Relaxed point defects in TiSn4O10 (P-1)

Each is one defect in a periodic cell, named by the atoms that it adds and removes. Nearby atoms may have rearranged, and its site needn't be the most stable one. Unless it was free, the lattice is the bulk crystal's, which may come from another functional.

Sb in place of one Sn atom (O80SbSn31Ti8, charge -1), loosely relaxed in r2SCAN:
120
Lattice="9.457 -5.68 0.0112 9.4702 5.6788 -0.0089 0.0107 2.6041 13.1176" pbc="T T T"
Sn 4.718 -0.002 -0.001
Sn 9.459 -0.006 0
Sn 9.466 5.674 -0.007
O 7.974 -4.514 0.797
O 3.264 1.166 0.785
O 7.988 1.161 0.767
O 12.723 1.163 0.774
O 3.821 -1.67 0.867
O 8.556 -1.668 0.864
O 13.284 -1.676 0.866
O 8.558 4.009 0.853
O 6.104 -2.945 1.821
O 10.844 -2.947 1.833
O 6.116 2.724 1.805
O 10.848 2.728 1.803
O 0.904 -0.164 1.866
O 5.632 -0.165 1.86
O 10.361 -0.162 1.866
O 15.097 -0.167 1.86
Ti 14.192 -1.758 2.599
Ti 4.726 -1.746 2.603
Ti 9.459 -1.746 2.609
Sn 2.361 1.094 2.615
Sn 7.097 1.087 2.605
Sn 11.825 1.098 2.61
Sn 16.554 1.096 2.615
Ti 9.464 3.941 2.589
O 8.548 2.365 3.332
O 8.541 -3.321 3.379
O 8.068 -0.562 3.379
O 12.816 -0.552 3.38
O 3.349 -0.548 3.395
O 3.826 2.356 3.352
O 13.289 2.36 3.359
O 8.08 5.132 3.384
O 5.647 3.849 4.343
O 10.383 3.869 4.332
O 5.643 -1.833 4.363
O 10.372 -1.841 4.352
O 6.202 1.007 4.435
O 10.947 1.008 4.439
O 1.477 1.019 4.452
O 15.667 1.017 4.451
Sn 9.457 -3.484 5.235
Sn 7.111 -0.673 5.212
Sn 11.865 -0.687 5.196
Sn 4.743 2.184 5.213
Sn 9.462 2.218 5.188
Sn 14.196 2.199 5.223
Sn 7.109 5.013 5.203
Sn 11.847 5.013 5.206
O 12.767 -2.33 6.041
O 3.837 0.513 6.03
O 13.3 0.53 6.029
O 8.551 0.556 5.974
O 8.002 3.384 6.044
O 12.76 3.385 6.043
O 8.56 6.208 6.025
O 8.019 -2.3 6.069
O 10.963 -0.8 7.02
O 10.382 2.139 7.014
O 10.365 -3.605 7.086
O 6.19 -0.77 7.072
O 5.631 2.078 7.076
O 15.096 2.087 7.085
O 6.17 4.928 7.053
O 10.928 4.933 7.06
Sn 7.081 -2.413 7.921
Sn 11.83 -2.416 7.903
Sn 4.738 0.404 7.89
Sb 9.473 0.43 7.88
Sn 14.184 0.418 7.9
Sn 7.057 3.303 7.906
Sn 11.821 3.284 7.896
Sn 9.471 6.094 7.885
O 3.268 1.579 8.664
O 7.926 1.639 8.673
O 12.697 1.582 8.664
O 17.436 1.566 8.663
O 13.287 -1.241 8.765
O 8.556 4.445 8.752
O 13.292 4.428 8.751
O 8.521 -1.321 8.857
O 10.855 -2.553 9.717
O 10.84 3.139 9.715
O 15.561 3.137 9.727
O 6.094 3.177 9.744
O 10.383 5.914 9.746
O 5.629 0.242 9.759
O 15.098 0.257 9.76
O 10.404 0.183 9.894
Ti 9.461 -1.334 10.515
Sn 2.366 1.509 10.504
Sn 7.086 1.513 10.514
Sn 11.832 1.507 10.519
Sn 16.573 1.511 10.514
Ti 9.461 4.339 10.501
Ti 14.207 4.346 10.512
Ti 4.734 4.363 10.519
O 8.058 -0.118 11.322
O 12.832 -0.115 11.332
O 18.019 2.726 11.296
O 3.821 2.772 11.262
O 8.559 2.766 11.261
O 13.283 2.769 11.26
O 8.077 5.533 11.293
O 12.823 5.549 11.294
O 10.368 -1.439 12.313
O 15.657 1.42 12.345
O 5.639 4.264 12.264
O 10.373 4.261 12.25
O 15.096 4.259 12.26
O 10.953 7.099 12.339
O 6.191 1.432 12.353
O 10.958 1.452 12.374
Sn 11.816 -0.252 13.123
Sn 7.102 -0.243 13.122
Sn 14.195 2.591 13.118
Sn 7.107 5.439 13.109
Sn 11.839 5.434 13.107

Sb in place of one Sn atom (O80SbSn31Ti8, atomic moments summing to 0.9 μB), loosely relaxed in r2SCAN:
120
Lattice="9.457 -5.68 0.0112 9.4702 5.6788 -0.0089 0.0107 2.6041 13.1176" pbc="T T T"
Sn 11.826 -2.842 0.008
Sn 4.746 -0.015 0.001
Sn 9.462 -0.006 0.002
Sn 7.108 2.842 0.001
O 7.997 -4.517 0.794
O 3.257 1.151 0.837
O 8.001 1.169 0.786
O 12.729 1.166 0.782
O 3.831 -1.668 0.864
O 8.577 -1.685 0.87
O 13.284 -1.671 0.857
O 8.584 4.027 0.86
O 6.124 -2.952 1.824
O 6.12 2.732 1.814
O 10.86 2.732 1.816
O 10.88 -3.011 1.861
O 5.645 -0.164 1.865
O 10.378 -0.18 1.866
O 15.099 -0.16 1.86
O 0.956 -0.118 1.878
Ti 4.766 -1.776 2.583
Ti 9.433 -1.717 2.639
Ti 14.197 -1.725 2.596
Sb 2.363 1.094 2.615
Sn 7.093 1.106 2.619
Sn 11.833 1.093 2.621
Sn 16.571 1.08 2.62
Ti 9.467 3.91 2.614
O 8.546 -3.327 3.384
O 8.072 -0.553 3.405
O 12.807 -0.559 3.402
O 3.311 -0.493 3.367
O 3.777 2.3 3.356
O 8.563 2.347 3.378
O 13.283 2.369 3.373
O 8.089 5.121 3.392
O 5.627 -1.824 4.372
O 10.371 -1.841 4.377
O 1.486 1.016 4.397
O 5.633 3.823 4.357
O 10.389 3.841 4.372
O 6.201 1.007 4.452
O 10.937 1.005 4.454
O 15.668 1 4.451
Sn 9.451 -3.483 5.238
Sn 7.097 -0.668 5.232
Sn 11.841 -0.673 5.222
Sn 4.731 2.19 5.228
Sn 9.472 2.191 5.237
Sn 14.202 2.189 5.227
Sn 7.109 4.993 5.206
Sn 11.846 4.995 5.217
O 3.818 0.523 6.034
O 8.558 0.521 6.041
O 13.292 0.524 6.041
O 8.575 6.198 6.015
O 8.007 -2.306 6.062
O 12.743 -2.312 6.056
O 8.021 3.368 6.052
O 12.761 3.372 6.052
O 10.384 -3.615 7.072
O 6.172 -0.773 7.074
O 10.91 -0.777 7.068
O 5.642 2.071 7.08
O 10.382 2.071 7.085
O 15.113 2.072 7.079
O 6.187 4.905 7.056
O 10.92 4.907 7.059
Sn 7.085 -2.404 7.918
Sn 11.823 -2.405 7.912
Sn 4.734 0.411 7.901
Sn 9.47 0.406 7.898
Sn 14.202 0.408 7.898
Sn 7.093 3.274 7.903
Sn 11.828 3.275 7.905
Sn 9.476 6.087 7.881
O 3.265 1.594 8.669
O 7.998 1.591 8.664
O 12.733 1.594 8.667
O 17.465 1.592 8.664
O 8.561 4.439 8.749
O 8.557 -1.244 8.759
O 13.288 -1.242 8.759
O 13.293 4.439 8.752
O 10.852 -2.531 9.729
O 6.124 3.149 9.724
O 15.589 3.15 9.724
O 10.857 3.152 9.721
O 10.385 5.924 9.741
O 5.65 0.246 9.754
O 10.383 0.243 9.751
O 15.114 0.244 9.754
Ti 9.472 -1.338 10.515
Sn 2.375 1.506 10.507
Sn 7.111 1.502 10.5
Sn 11.838 1.503 10.502
Sn 16.573 1.504 10.504
Ti 4.747 4.346 10.512
Ti 9.477 4.345 10.51
Ti 14.206 4.345 10.511
O 8.094 -0.132 11.305
O 12.814 -0.132 11.315
O 3.826 2.766 11.279
O 8.566 2.761 11.26
O 13.293 2.764 11.256
O 18.033 2.763 11.26
O 12.823 5.55 11.299
O 8.093 5.55 11.302
O 10.383 -1.417 12.277
O 6.229 1.426 12.348
O 10.94 1.427 12.347
O 15.681 1.433 12.347
O 5.641 4.265 12.272
O 10.378 4.261 12.259
O 15.112 4.266 12.261
O 10.956 7.112 12.342
Sn 7.119 -0.252 13.116
Sn 0.016 2.601 13.116
Sn 14.203 2.599 13.111
Sn 11.844 5.435 13.112

Sb in place of one Sn atom (O80SbSn31Ti8, charge +1), relaxed in r2SCAN:
120
Lattice="9.457 -5.68 0.0112 9.4702 5.6788 -0.0089 0.0107 2.6041 13.1176" pbc="T T T"
Sn 0.016 0.008 0.008
Sn 9.453 0.004 0.008
Sn 7.105 2.848 -0.005
O 3.257 1.216 0.735
O 7.99 -4.516 0.781
O 13.239 -1.696 0.827
O 7.986 1.173 0.778
O 12.726 1.165 0.774
O 8.557 -1.664 0.865
O 3.823 -1.646 0.861
O 8.574 4.021 0.855
O 10.881 -2.935 1.749
O 6.111 -2.951 1.817
O 6.111 2.747 1.804
O 10.853 2.734 1.808
O 0.92 -0.152 1.862
O 10.367 -0.159 1.862
O 15.08 -0.18 1.85
O 5.63 -0.149 1.856
Ti 4.727 -1.744 2.612
Ti 9.421 -1.706 2.623
Ti 14.211 -1.734 2.644
Sn 2.371 1.101 2.615
Sn 7.083 1.112 2.614
Sn 11.832 1.101 2.614
Sn 16.562 1.093 2.609
Ti 9.468 3.932 2.598
O 8.57 -3.32 3.353
O 12.814 -0.551 3.389
O 3.351 -0.542 3.392
O 8.073 -0.546 3.395
O 3.826 2.356 3.358
O 8.558 2.36 3.356
O 13.29 2.366 3.361
O 8.078 5.127 3.38
O 10.384 -1.836 4.341
O 5.643 3.847 4.349
O 10.38 3.849 4.35
O 5.646 -1.829 4.362
O 1.48 1.02 4.446
O 10.939 1.01 4.446
O 15.667 1.011 4.44
O 6.207 1.017 4.451
Sn 9.465 -3.48 5.231
Sn 7.102 -0.663 5.23
Sn 11.843 -0.669 5.216
Sn 4.728 2.186 5.229
Sn 9.47 2.196 5.218
Sn 14.2 2.196 5.224
Sn 7.12 5.02 5.209
Sn 11.847 5.009 5.206
O 3.828 0.522 6.04
O 8.561 0.531 6.034
O 13.293 0.525 6.036
O 8.023 3.378 6.036
O 12.758 3.377 6.048
O 8.565 6.215 6.027
O 8.021 -2.299 6.056
O 12.752 -2.301 6.059
O 10.372 -3.601 7.09
O 6.185 -0.775 7.078
O 10.913 -0.775 7.066
O 5.647 2.073 7.08
O 10.38 2.082 7.074
O 15.113 2.067 7.078
O 6.187 4.903 7.058
O 10.92 4.906 7.057
Sn 7.088 -2.416 7.905
Sn 11.823 -2.407 7.91
Sn 4.737 0.407 7.896
Sn 9.48 0.417 7.885
Sn 14.199 0.404 7.894
Sn 7.105 3.267 7.885
Sn 11.832 3.274 7.899
Sn 9.478 6.088 7.88
O 3.268 1.593 8.668
O 8.001 1.587 8.663
O 12.728 1.584 8.668
O 17.468 1.592 8.676
O 8.565 -1.243 8.765
O 13.281 -1.24 8.784
O 8.562 4.433 8.753
O 13.298 4.433 8.756
O 10.851 -2.525 9.736
O 6.136 3.149 9.72
O 10.857 3.146 9.722
O 15.6 3.155 9.725
O 10.387 5.917 9.744
O 5.65 0.244 9.758
O 10.382 0.247 9.756
O 15.095 0.244 9.772
Ti 9.454 -1.343 10.482
Sn 2.376 1.503 10.501
Sn 7.125 1.491 10.501
Sn 11.837 1.502 10.499
Sn 16.573 1.509 10.509
Ti 4.787 4.311 10.492
Ti 9.48 4.348 10.502
Ti 14.211 4.352 10.508
O 8.585 -2.897 11.276
O 8.097 -0.144 11.31
O 3.842 2.763 11.253
O 8.579 2.752 11.259
O 13.288 2.755 11.253
O 12.825 5.548 11.298
O 8.096 5.554 11.297
O 12.783 -0.143 11.378
O 5.651 4.267 12.25
O 10.426 -1.38 12.297
O 6.222 1.43 12.337
O 15.675 1.439 12.345
O 10.384 4.249 12.254
O 15.104 4.261 12.251
O 10.952 7.117 12.332
O 10.951 1.387 12.379
Sn 7.103 -0.245 13.121
Sb 11.837 -0.236 13.123
Sn 4.755 2.598 13.107
Sn 14.193 2.596 13.107
Sn 11.845 5.443 13.112
